Relaxed structures from a DFT study of an adlayer of acac on Ni(111)

They can include metastable forms and reference structures, such as a clean host or a free molecule. Learned potentials proposed many of the starting structures, and made any amorphous part.

A slab (C10H14Ni100O4, net moment 62.5 μB), relaxed in rev-vdW-DF2 with the first 50 atoms held:
128
Lattice="12.3637 0 0 -6.1818 10.7072 0 0 0 27.5" pbc="T T F"
Ni 0 0 6
Ni 2.473 0 6
Ni 4.946 0 6
Ni 7.418 0 6
Ni 9.891 0 6
Ni -1.236 2.141 6
Ni 1.236 2.141 6
Ni 3.709 2.141 6
Ni 6.182 2.141 6
Ni 8.655 2.141 6
Ni -2.473 4.283 6
Ni 0 4.283 6
Ni 2.473 4.283 6
Ni 4.946 4.283 6
Ni 7.418 4.283 6
Ni -3.709 6.424 6
Ni -1.236 6.424 6
Ni 1.236 6.424 6
Ni 3.709 6.424 6
Ni 6.182 6.424 6
Ni -4.946 8.566 6
Ni -2.473 8.566 6
Ni 0 8.566 6
Ni 2.473 8.566 6
Ni 4.946 8.566 6
Ni 0 1.428 8.019
Ni 2.473 1.428 8.019
Ni 4.946 1.428 8.019
Ni 7.418 1.428 8.019
Ni 9.891 1.428 8.019
Ni -1.236 3.569 8.019
Ni 1.236 3.569 8.019
Ni 3.709 3.569 8.019
Ni 6.182 3.569 8.019
Ni 8.655 3.569 8.019
Ni -2.473 5.71 8.019
Ni 0 5.71 8.019
Ni 2.473 5.71 8.019
Ni 4.946 5.71 8.019
Ni 7.418 5.71 8.019
Ni -3.709 7.852 8.019
Ni -1.236 7.852 8.019
Ni 1.236 7.852 8.019
Ni 3.709 7.852 8.019
Ni 6.182 7.852 8.019
Ni -4.946 9.993 8.019
Ni -2.473 9.993 8.019
Ni 0 9.993 8.019
Ni 2.473 9.993 8.019
Ni 4.946 9.993 8.019
Ni 1.239 0.711 10.016
Ni 3.71 0.7 10.019
Ni 8.654 0.719 10.021
Ni 2.481 2.855 10.011
Ni 4.945 2.855 10.029
Ni 7.42 2.858 10.014
Ni 9.9 2.877 10.049
Ni 3.711 4.999 10.025
Ni 8.662 4.996 10.026
Ni -2.468 7.138 10.036
Ni -0.016 7.121 10.045
Ni 4.944 7.144 10.016
Ni 7.419 7.135 10.017
Ni -3.712 9.287 10.03
Ni -1.241 9.28 10.035
Ni 1.235 9.277 10.017
Ni 3.708 9.286 10.025
Ni 6.178 9.286 10.012
Ni 6.159 0.696 10.061
Ni 11.125 0.75 10.053
Ni 0.011 2.871 10.084
Ni -1.224 4.99 10.06
Ni 1.235 4.979 10.096
Ni 6.161 4.99 10.055
Ni 2.445 7.126 10.051
Ni 9.889 0.002 12.026
Ni 1.297 2.085 12.004
Ni 3.79 2.094 12.005
Ni 6.235 2.139 11.996
Ni 8.644 2.131 11.998
Ni 2.552 4.296 12.044
Ni 7.399 4.289 12.005
Ni 6.176 6.448 12.024
Ni 8.602 6.449 12.009
Ni 3.737 6.489 11.994
Ni -2.491 8.56 12.013
Ni 0.028 8.577 11.985
Ni 2.484 8.587 12.023
Ni 4.945 8.582 12.024
Ni 7.39 8.56 12.005
Ni 1.26 10.704 12.024
Ni 6.168 10.68 11.998
Ni 11.135 2.114 12.111
Ni 4.968 4.324 12.121
Ni 9.826 4.313 12.123
Ni -1.294 6.456 12.119
Ni 1.269 6.454 12.101
Ni -3.746 10.676 12.088
Ni -1.199 10.672 12.139
Ni 0.119 4.224 12.181
O -0.869 3.2 13.708
O 3.635 3.95 13.681
O 0.524 5.597 13.696
C 2.766 1.684 13.776
C 3.874 2.64 13.925
O -2.084 10.357 13.887
H 1.766 2.106 14.029
C -1.962 3.94 13.998
C -1.886 5.4 13.954
C -0.654 6.184 13.994
C 2.922 0.242 14.055
H -2.737 5.896 14.432
H 9.19 2.272 14.629
H 5.904 2.957 14.568
H 0.234 8.048 14.6
H -4.254 9.203 14.833
C 5.013 2.388 14.879
C 9.421 3.3 14.949
C -0.575 7.371 14.918
H -1.516 7.936 14.94
H -5.22 10.705 14.949
H 5.264 1.324 14.951
H 8.488 3.878 15.007
C -4.207 10.285 15.022
H 4.707 2.76 15.874
H -0.34 7.017 15.939
H 9.876 3.255 15.956
H -3.832 10.445 16.05

A slab (C10H14Ni100O4, net moment 62.5 μB), relaxed in rev-vdW-DF2 with the first 50 atoms held:
128
Lattice="12.3637 0 0 -6.1818 10.7072 0 0 0 27.5" pbc="T T F"
Ni 0 0 6
Ni 2.473 0 6
Ni 4.946 0 6
Ni 7.418 0 6
Ni 9.891 0 6
Ni -1.236 2.141 6
Ni 1.236 2.141 6
Ni 3.709 2.141 6
Ni 6.182 2.141 6
Ni 8.655 2.141 6
Ni -2.473 4.283 6
Ni 0 4.283 6
Ni 2.473 4.283 6
Ni 4.946 4.283 6
Ni 7.418 4.283 6
Ni -3.709 6.424 6
Ni -1.236 6.424 6
Ni 1.236 6.424 6
Ni 3.709 6.424 6
Ni 6.182 6.424 6
Ni -4.946 8.566 6
Ni -2.473 8.566 6
Ni 0 8.566 6
Ni 2.473 8.566 6
Ni 4.946 8.566 6
Ni 0 1.428 8.019
Ni 2.473 1.428 8.019
Ni 4.946 1.428 8.019
Ni 7.418 1.428 8.019
Ni 9.891 1.428 8.019
Ni -1.236 3.569 8.019
Ni 1.236 3.569 8.019
Ni 3.709 3.569 8.019
Ni 6.182 3.569 8.019
Ni 8.655 3.569 8.019
Ni -2.473 5.71 8.019
Ni 0 5.71 8.019
Ni 2.473 5.71 8.019
Ni 4.946 5.71 8.019
Ni 7.418 5.71 8.019
Ni -3.709 7.852 8.019
Ni -1.236 7.852 8.019
Ni 1.236 7.852 8.019
Ni 3.709 7.852 8.019
Ni 6.182 7.852 8.019
Ni -4.946 9.993 8.019
Ni -2.473 9.993 8.019
Ni 0 9.993 8.019
Ni 2.473 9.993 8.019
Ni 4.946 9.993 8.019
Ni 1.233 0.71 10.042
Ni 3.695 0.712 10.022
Ni 6.182 0.722 10.009
Ni 8.664 0.717 10.012
Ni 11.149 0.696 10.047
Ni 0.012 2.849 10.04
Ni 2.472 2.849 10.021
Ni 9.9 2.849 10.016
Ni 7.415 2.855 10.025
Ni -1.241 5.007 10.019
Ni 1.228 5.008 10.018
Ni 3.712 4.999 10.007
Ni 6.183 4.997 10.02
Ni 8.653 4.994 10.013
Ni -2.461 7.134 10.04
Ni 2.453 7.136 10.048
Ni 4.948 7.147 10.013
Ni 7.42 7.157 10.044
Ni 3.686 9.271 10.05
Ni 4.92 2.842 10.062
Ni -0.005 7.152 10.059
Ni -3.705 9.265 10.078
Ni -1.227 9.273 10.059
Ni 1.219 9.273 10.072
Ni 6.195 9.29 10.058
Ni 9.884 0.03 12.006
Ni 4.958 0.096 11.969
Ni 7.436 0.104 11.997
Ni 11.106 2.148 12.012
Ni 6.183 2.185 12.031
Ni 8.656 2.167 12.026
Ni -0.028 4.27 11.992
Ni 2.492 4.336 11.965
Ni 4.953 4.306 12.021
Ni 7.413 4.285 12.024
Ni 9.869 4.261 12.004
Ni 3.734 6.422 11.992
Ni 6.173 6.406 12.012
Ni 8.64 6.381 11.986
Ni 4.92 8.56 11.988
Ni 1.222 2.231 12.054
Ni 3.705 2.183 12.13
Ni -1.25 6.36 12.114
Ni 1.23 6.377 12.109
Ni 7.429 8.524 12.137
Ni -2.465 8.572 12.067
Ni 2.489 8.595 12.106
Ni -3.7 10.705 12.065
Ni -0.002 0.013 12.17
Ni 0.01 8.722 12.191
O 2.437 1.964 13.632
O 1.406 8.336 13.718
O -1.377 8.368 13.688
C 2.213 0.639 13.928
C -0.017 6.37 13.948
C 0.763 0.347 14.045
C 1.292 7.02 13.995
C -1.306 7.055 13.989
O 7.109 8.662 14.048
C 6.43 9.742 14.304
H 0.172 1.185 14.441
H -0.031 5.383 14.422
H 4.217 0.239 14.641
H 3.348 6.723 14.579
H -3.365 6.913 14.622
H 4.582 8.724 14.746
C 3.173 0.054 14.935
C -2.372 6.548 14.928
C 2.337 6.451 14.921
H 2.27 5.356 14.978
H -2.385 5.451 14.964
H -3.161 9.683 15.046
C 5.168 9.579 15.112
H 4.543 10.482 15.095
H 2.993 0.551 15.907
H -2.165 6.935 15.943
H 2.19 6.872 15.933
H 5.459 9.365 16.156

A slab (C15H21Ni100O6, net moment 61.6 μB), relaxed in rev-vdW-DF2 with the first 50 atoms held:
142
Lattice="12.3637 0 0 -6.1818 10.7072 0 0 0 27.5" pbc="T T F"
Ni 0 0 6
Ni 2.473 0 6
Ni 4.946 0 6
Ni 7.418 0 6
Ni 9.891 0 6
Ni -1.236 2.141 6
Ni 1.236 2.141 6
Ni 3.709 2.141 6
Ni 6.182 2.141 6
Ni 8.655 2.141 6
Ni -2.473 4.283 6
Ni 0 4.283 6
Ni 2.473 4.283 6
Ni 4.946 4.283 6
Ni 7.418 4.283 6
Ni -3.709 6.424 6
Ni -1.236 6.424 6
Ni 1.236 6.424 6
Ni 3.709 6.424 6
Ni 6.182 6.424 6
Ni -4.946 8.566 6
Ni -2.473 8.566 6
Ni 0 8.566 6
Ni 2.473 8.566 6
Ni 4.946 8.566 6
Ni 0 1.428 8.019
Ni 2.473 1.428 8.019
Ni 4.946 1.428 8.019
Ni 7.418 1.428 8.019
Ni 9.891 1.428 8.019
Ni -1.236 3.569 8.019
Ni 1.236 3.569 8.019
Ni 3.709 3.569 8.019
Ni 6.182 3.569 8.019
Ni 8.655 3.569 8.019
Ni -2.473 5.71 8.019
Ni 0 5.71 8.019
Ni 2.473 5.71 8.019
Ni 4.946 5.71 8.019
Ni 7.418 5.71 8.019
Ni -3.709 7.852 8.019
Ni -1.236 7.852 8.019
Ni 1.236 7.852 8.019
Ni 3.709 7.852 8.019
Ni 6.182 7.852 8.019
Ni -4.946 9.993 8.019
Ni -2.473 9.993 8.019
Ni 0 9.993 8.019
Ni 2.473 9.993 8.019
Ni 4.946 9.993 8.019
Ni 1.224 0.711 10.039
Ni 3.681 0.712 10
Ni 6.18 0.737 10.037
Ni 8.659 0.733 10.037
Ni 11.145 0.697 10.043
Ni 9.883 2.845 10.024
Ni 0.004 2.855 10.031
Ni 2.46 2.856 10.004
Ni -1.244 5.007 10.016
Ni 1.23 5.018 10.014
Ni 3.731 4.988 10.027
Ni 6.194 4.979 10.041
Ni 8.641 4.981 10.02
Ni -2.457 7.129 10.035
Ni 0.005 7.149 10.04
Ni 2.455 7.141 10.05
Ni 4.948 7.142 10.006
Ni 7.423 7.148 10.032
Ni -1.238 9.271 10
Ni 3.684 9.271 10.048
Ni 4.93 2.835 10.086
Ni 7.403 2.848 10.065
Ni -3.704 9.257 10.071
Ni 1.235 9.299 10.077
Ni 6.198 9.287 10.066
Ni 4.867 0.01 11.916
Ni 2.457 4.329 11.948
Ni 9.911 0.004 11.989
Ni 11.124 2.143 11.998
Ni -2.45 4.289 11.991
Ni -0.02 4.282 11.989
Ni 3.731 6.428 11.981
Ni 6.176 6.434 11.98
Ni 8.665 6.399 11.97
Ni 4.923 8.557 11.989
Ni -0.012 8.665 12.025
Ni 7.42 0.053 12.05
Ni 3.584 2.129 12.062
Ni 1.178 2.221 12.057
Ni 8.704 2.179 12.142
Ni 4.907 4.307 12.079
Ni 7.46 4.312 12.141
Ni -1.231 6.379 12.124
Ni 1.234 6.398 12.13
Ni 7.44 8.507 12.134
Ni -2.452 8.553 12.076
Ni 2.464 8.583 12.147
Ni -3.739 10.668 12.057
Ni 6.024 2.099 12.161
Ni 6.176 10.705 12.187
O 2.375 1.929 13.624
O -1.157 8.413 13.642
O 6.964 1.044 13.675
O 5.59 3.447 13.692
C 2.225 0.594 13.921
O 1.769 8.271 13.924
C 8.055 1.77 13.996
C 7.997 3.23 13.972
C 6.771 4.023 14.003
C 0.177 6.401 13.973
C -1.097 7.112 13.995
C 0.795 0.209 14.086
C 1.524 6.978 14.072
O 7.273 8.542 14.094
H 0.111 5.403 14.422
H 0.182 1.013 14.519
H 8.845 3.708 14.473
H 3.557 6.424 14.536
C 6.599 9.58 14.451
H 4.272 0.348 14.588
H 5.954 5.932 14.585
H 9.148 0.05 14.656
H -3.126 7.083 14.706
H 2.377 5.114 14.835
C 3.252 0.076 14.901
C 2.536 6.2 14.887
H 4.677 8.706 14.881
C 8.995 1.095 14.96
H 9.962 1.616 15.005
C 6.673 5.185 14.957
C -2.143 6.684 14.993
H -2.99 9.695 15.007
H -2.192 5.589 15.072
H 7.64 5.679 15.101
C 5.44 9.327 15.378
H 4.975 10.252 15.737
H 3.058 0.55 15.883
H 6.31 4.811 15.932
H 2.46 6.526 15.941
H 8.54 1.095 15.968
H -1.879 7.094 15.987
H 5.82 8.753 16.239

A slab (C15H21Ni100O6, net moment 61.6 μB), relaxed in rev-vdW-DF2 with the first 50 atoms held:
142
Lattice="12.3637 0 0 -6.1818 10.7072 0 0 0 27.5" pbc="T T F"
Ni 0 0 6
Ni 2.473 0 6
Ni 4.946 0 6
Ni 7.418 0 6
Ni 9.891 0 6
Ni -1.236 2.141 6
Ni 1.236 2.141 6
Ni 3.709 2.141 6
Ni 6.182 2.141 6
Ni 8.655 2.141 6
Ni -2.473 4.283 6
Ni 0 4.283 6
Ni 2.473 4.283 6
Ni 4.946 4.283 6
Ni 7.418 4.283 6
Ni -3.709 6.424 6
Ni -1.236 6.424 6
Ni 1.236 6.424 6
Ni 3.709 6.424 6
Ni 6.182 6.424 6
Ni -4.946 8.566 6
Ni -2.473 8.566 6
Ni 0 8.566 6
Ni 2.473 8.566 6
Ni 4.946 8.566 6
Ni 0 1.428 8.019
Ni 2.473 1.428 8.019
Ni 4.946 1.428 8.019
Ni 7.418 1.428 8.019
Ni 9.891 1.428 8.019
Ni -1.236 3.569 8.019
Ni 1.236 3.569 8.019
Ni 3.709 3.569 8.019
Ni 6.182 3.569 8.019
Ni 8.655 3.569 8.019
Ni -2.473 5.71 8.019
Ni 0 5.71 8.019
Ni 2.473 5.71 8.019
Ni 4.946 5.71 8.019
Ni 7.418 5.71 8.019
Ni -3.709 7.852 8.019
Ni -1.236 7.852 8.019
Ni 1.236 7.852 8.019
Ni 3.709 7.852 8.019
Ni 6.182 7.852 8.019
Ni -4.946 9.993 8.019
Ni -2.473 9.993 8.019
Ni 0 9.993 8.019
Ni 2.473 9.993 8.019
Ni 4.946 9.993 8.019
Ni 3.732 0.694 10.016
Ni 8.634 0.709 10.034
Ni 11.131 0.729 10.047
Ni 2.441 2.845 10.017
Ni 4.95 2.888 10.016
Ni 7.427 2.883 10.023
Ni 9.909 2.851 10.022
Ni -1.23 4.996 10.022
Ni 1.207 4.992 10.021
Ni 8.647 4.992 10.023
Ni -2.476 7.146 10.021
Ni 2.486 7.125 10.034
Ni 4.954 7.127 10.047
Ni 7.402 7.124 10.022
Ni -0.007 7.159 10.022
Ni -3.692 9.258 10.022
Ni 1.22 9.276 10.047
Ni 3.708 9.28 10.009
Ni 6.186 9.3 10.034
Ni 1.255 0.71 10.074
Ni 6.174 0.735 10.073
Ni 0.002 2.845 10.062
Ni 3.692 4.982 10.072
Ni 6.169 4.999 10.064
Ni -1.23 9.289 10.063
Ni 3.708 2.143 11.898
Ni 6.208 2.24 12.024
Ni 8.671 2.16 11.972
Ni 2.372 4.261 12.024
Ni 9.87 4.301 11.991
Ni -3.689 6.435 11.991
Ni -1.244 6.402 11.991
Ni 1.209 6.434 11.971
Ni 7.42 8.542 11.971
Ni 2.491 8.558 11.99
Ni 4.941 8.59 11.99
Ni -3.64 10.634 12.024
Ni 3.688 10.695 11.99
Ni 7.454 0.036 12.076
Ni 4.988 0.126 12.14
Ni 1.322 2.041 12.141
Ni -0.075 4.304 12.143
Ni 4.812 4.261 12.139
Ni 7.468 4.338 12.146
Ni 3.659 6.442 12.077
Ni -2.454 8.495 12.145
Ni 6.189 10.659 12.078
Ni 11.072 2.153 12.156
Ni 6.214 6.465 12.158
Ni 0.015 8.518 12.158
O 0.426 0.956 13.693
O 5.734 3.209 13.663
O 1.767 3.365 13.66
O 4.317 5.577 13.695
O -2.561 10.559 13.663
O 0.198 10.604 13.695
C -0.678 1.664 14.01
C -0.638 3.123 13.978
C 0.586 3.925 13.997
C 6.807 3.952 13.999
C 6.725 5.413 13.983
C 5.483 6.178 14.012
C -1.147 8.599 13.982
C -2.454 9.257 13.998
C 0.136 9.294 14.013
H -1.479 3.602 14.488
H 7.56 5.902 14.493
H -1.141 7.631 14.492
H 4.572 8.026 14.622
H 2.193 9.159 14.619
H 4.362 10.658 14.625
H 7.893 2.248 14.697
H 1.523 5.713 14.701
H -4.471 9.172 14.702
C 10.763 0.97 14.98
C 7.728 3.294 14.994
C 0.698 5.048 14.995
C 5.345 7.327 14.978
C -3.483 8.79 14.995
C 1.201 8.839 14.977
H 9.821 1.514 15.111
H 8.689 3.823 15.065
H -0.24 5.617 15.066
H -3.507 7.693 15.064
H 1.201 7.751 15.107
H 6.287 7.871 15.107
H 11.272 0.894 15.959
H 7.246 3.297 15.989
H 0.933 4.625 15.989
H 5.024 6.928 15.959
H -3.235 9.203 15.991
H 1.017 9.316 15.958

A slab (C15H21Ni100O6, net moment 61.7 μB), relaxed in rev-vdW-DF2 with the first 50 atoms held:
142
Lattice="12.3637 0 0 -6.1818 10.7072 0 0 0 27.5" pbc="T T F"
Ni 0 0 6
Ni 2.473 0 6
Ni 4.946 0 6
Ni 7.418 0 6
Ni 9.891 0 6
Ni -1.236 2.141 6
Ni 1.236 2.141 6
Ni 3.709 2.141 6
Ni 6.182 2.141 6
Ni 8.655 2.141 6
Ni -2.473 4.283 6
Ni 0 4.283 6
Ni 2.473 4.283 6
Ni 4.946 4.283 6
Ni 7.418 4.283 6
Ni -3.709 6.424 6
Ni -1.236 6.424 6
Ni 1.236 6.424 6
Ni 3.709 6.424 6
Ni 6.182 6.424 6
Ni -4.946 8.566 6
Ni -2.473 8.566 6
Ni 0 8.566 6
Ni 2.473 8.566 6
Ni 4.946 8.566 6
Ni 0 1.428 8.019
Ni 2.473 1.428 8.019
Ni 4.946 1.428 8.019
Ni 7.418 1.428 8.019
Ni 9.891 1.428 8.019
Ni -1.236 3.569 8.019
Ni 1.236 3.569 8.019
Ni 3.709 3.569 8.019
Ni 6.182 3.569 8.019
Ni 8.655 3.569 8.019
Ni -2.473 5.71 8.019
Ni 0 5.71 8.019
Ni 2.473 5.71 8.019
Ni 4.946 5.71 8.019
Ni 7.418 5.71 8.019
Ni -3.709 7.852 8.019
Ni -1.236 7.852 8.019
Ni 1.236 7.852 8.019
Ni 3.709 7.852 8.019
Ni 6.182 7.852 8.019
Ni -4.946 9.993 8.019
Ni -2.473 9.993 8.019
Ni 0 9.993 8.019
Ni 2.473 9.993 8.019
Ni 4.946 9.993 8.019
Ni 1.228 0.711 10.038
Ni 3.686 0.709 9.999
Ni 6.18 0.738 10.035
Ni 8.662 0.734 10.031
Ni 11.15 0.699 10.039
Ni 9.885 2.845 10.021
Ni 0.006 2.856 10.029
Ni 2.462 2.856 10.003
Ni -1.244 5.007 10.014
Ni 1.23 5.017 10.01
Ni 3.732 4.988 10.027
Ni 6.194 4.98 10.043
Ni 8.639 4.98 10.02
Ni -2.458 7.127 10.032
Ni 2.457 7.139 10.041
Ni 4.949 7.143 10.006
Ni 7.423 7.149 10.032
Ni -1.222 9.262 10.03
Ni 3.688 9.274 10.04
Ni 4.931 2.835 10.085
Ni 7.403 2.849 10.066
Ni 0.002 7.153 10.052
Ni -3.7 9.257 10.068
Ni 1.226 9.298 10.083
Ni 6.201 9.288 10.065
Ni 4.87 0.015 11.921
Ni 9.923 0.013 11.985
Ni 7.433 0.084 12.038
Ni -1.236 2.146 11.996
Ni -2.453 4.287 11.987
Ni -0.021 4.278 11.987
Ni 2.458 4.331 11.95
Ni 3.731 6.429 11.981
Ni 6.174 6.436 11.981
Ni 8.659 6.396 11.967
Ni 4.928 8.561 11.989
Ni 3.585 2.129 12.058
Ni 1.18 2.222 12.053
Ni 8.71 2.187 12.138
Ni 4.902 4.308 12.078
Ni -1.236 6.371 12.122
Ni 1.237 6.388 12.112
Ni -2.457 8.55 12.065
Ni 7.44 8.51 12.135
Ni 2.499 8.598 12.098
Ni 0.016 8.694 12.139
Ni -3.736 10.67 12.057
Ni 0 0.002 12.185
Ni 6.024 2.104 12.162
Ni 7.455 4.314 12.151
O 2.379 1.937 13.62
O 6.986 1.052 13.678
O 5.569 3.431 13.689
O -1.3 8.389 13.672
O 1.485 8.364 13.744
C 2.232 0.603 13.919
C 0.071 6.393 13.947
C 8.066 1.797 13.994
C 7.978 3.256 13.98
C 6.738 4.025 14.011
C 1.377 7.047 13.996
C -1.217 7.08 13.991
C 0.801 0.217 14.083
O 7.273 8.549 14.098
H 0.057 5.406 14.422
H 0.19 1.023 14.515
H 8.817 3.747 14.482
H 3.438 6.74 14.544
C 6.611 9.59 14.463
H 9.203 0.102 14.643
H 4.275 0.364 14.596
H 5.874 5.911 14.589
H -3.238 6.998 14.707
C 3.255 0.092 14.906
H 2.371 5.36 14.935
C 2.434 6.457 14.899
H 4.704 8.714 14.931
C 9.023 1.141 14.955
H 9.978 1.683 15
C 6.605 5.18 14.969
C -2.247 6.614 14.986
H -2.985 9.711 15.017
H -2.269 5.518 15.05
H 7.558 5.693 15.132
C 5.467 9.348 15.411
H 5.001 10.276 15.76
H 3.055 0.571 15.884
H 6.235 4.792 15.935
H 2.301 6.862 15.919
H 8.569 1.125 15.964
H -1.989 7.018 15.983
H 5.86 8.789 16.276

A slab (C15H21Ni100O6, net moment 61.9 μB), relaxed in rev-vdW-DF2 with the first 50 atoms held:
142
Lattice="12.3637 0 0 -6.1818 10.7072 0 0 0 27.5" pbc="T T F"
Ni 0 0 6
Ni 2.473 0 6
Ni 4.946 0 6
Ni 7.418 0 6
Ni 9.891 0 6
Ni -1.236 2.141 6
Ni 1.236 2.141 6
Ni 3.709 2.141 6
Ni 6.182 2.141 6
Ni 8.655 2.141 6
Ni -2.473 4.283 6
Ni 0 4.283 6
Ni 2.473 4.283 6
Ni 4.946 4.283 6
Ni 7.418 4.283 6
Ni -3.709 6.424 6
Ni -1.236 6.424 6
Ni 1.236 6.424 6
Ni 3.709 6.424 6
Ni 6.182 6.424 6
Ni -4.946 8.566 6
Ni -2.473 8.566 6
Ni 0 8.566 6
Ni 2.473 8.566 6
Ni 4.946 8.566 6
Ni 0 1.428 8.019
Ni 2.473 1.428 8.019
Ni 4.946 1.428 8.019
Ni 7.418 1.428 8.019
Ni 9.891 1.428 8.019
Ni -1.236 3.569 8.019
Ni 1.236 3.569 8.019
Ni 3.709 3.569 8.019
Ni 6.182 3.569 8.019
Ni 8.655 3.569 8.019
Ni -2.473 5.71 8.019
Ni 0 5.71 8.019
Ni 2.473 5.71 8.019
Ni 4.946 5.71 8.019
Ni 7.418 5.71 8.019
Ni -3.709 7.852 8.019
Ni -1.236 7.852 8.019
Ni 1.236 7.852 8.019
Ni 3.709 7.852 8.019
Ni 6.182 7.852 8.019
Ni -4.946 9.993 8.019
Ni -2.473 9.993 8.019
Ni 0 9.993 8.019
Ni 2.473 9.993 8.019
Ni 4.946 9.993 8.019
Ni 1.228 0.713 10.036
Ni 3.689 0.711 10.002
Ni 6.186 0.738 10.049
Ni 8.66 0.733 10.042
Ni 11.151 0.7 10.04
Ni 9.887 2.846 10.017
Ni 0.006 2.867 10.05
Ni 2.462 2.862 10.005
Ni -1.228 4.992 10.035
Ni 1.217 5.017 10.042
Ni 3.73 4.993 10.031
Ni 6.194 4.982 10.041
Ni 8.642 4.982 10.015
Ni -2.467 7.13 10.014
Ni 0.006 7.146 10.037
Ni 2.453 7.134 10.046
Ni 4.947 7.143 10.01
Ni 7.418 7.148 10.03
Ni -1.24 9.27 10.003
Ni 3.706 9.283 10.011
Ni 4.936 2.837 10.087
Ni 7.404 2.85 10.061
Ni -3.702 9.255 10.07
Ni 1.226 9.308 10.066
Ni 6.203 9.287 10.069
Ni 2.471 4.343 11.947
Ni -1.295 10.703 11.926
Ni 11.115 2.122 11.982
Ni 1.194 2.199 12.034
Ni -2.468 4.293 11.981
Ni 6.164 6.441 11.982
Ni 8.659 6.404 11.96
Ni 3.714 6.451 12.003
Ni 0.017 8.644 12.041
Ni 2.487 8.586 12.009
Ni 4.919 8.56 11.997
Ni 3.731 10.694 11.994
Ni 7.436 0.023 12.092
Ni 3.601 2.127 12.053
Ni 8.701 2.177 12.12
Ni -0.042 4.268 12.128
Ni 4.908 4.312 12.078
Ni 7.451 4.317 12.138
Ni -1.244 6.396 12.055
Ni -2.442 8.539 12.085
Ni 7.444 8.508 12.133
Ni -3.723 10.661 12.051
Ni 6.04 2.094 12.165
Ni 1.234 6.449 12.164
Ni 6.185 10.698 12.19
O 2.411 1.922 13.609
O -1.172 8.345 13.622
O 7.024 1.079 13.696
O 5.573 3.444 13.697
C 2.257 0.593 13.914
C -0.951 7.021 13.916
C 8.098 1.846 13.991
C 7.985 3.304 13.971
C 6.736 4.054 14.004
C 0.824 0.216 14.079
O 0.25 4.333 14.054
C 0.495 6.711 14.057
O 7.303 8.549 14.091
C 0.964 5.382 14.323
C 6.631 9.586 14.45
H 0.218 1.026 14.51
H 8.822 3.813 14.459
H 1.092 7.536 14.473
H 9.303 0.194 14.625
H 4.302 0.347 14.575
H 5.827 5.922 14.573
H -2.958 6.722 14.63
H 2.766 4.276 14.764
C 3.285 0.066 14.888
C 9.082 1.223 14.946
C 6.605 5.231 14.936
C -1.931 6.449 14.914
H 4.767 8.636 14.943
H 10.018 1.8 14.989
H -1.831 5.357 14.98
H 7.544 5.787 15.037
H -2.952 9.683 14.982
C 2.225 5.165 15.12
H 2.884 6.043 15.091
C 5.488 9.336 15.396
H 4.975 10.256 15.693
H 3.091 0.528 15.875
H 6.299 4.859 15.932
H -1.72 6.885 15.91
H 8.635 1.185 15.957
H 1.931 4.977 16.169
H 5.901 8.846 16.294
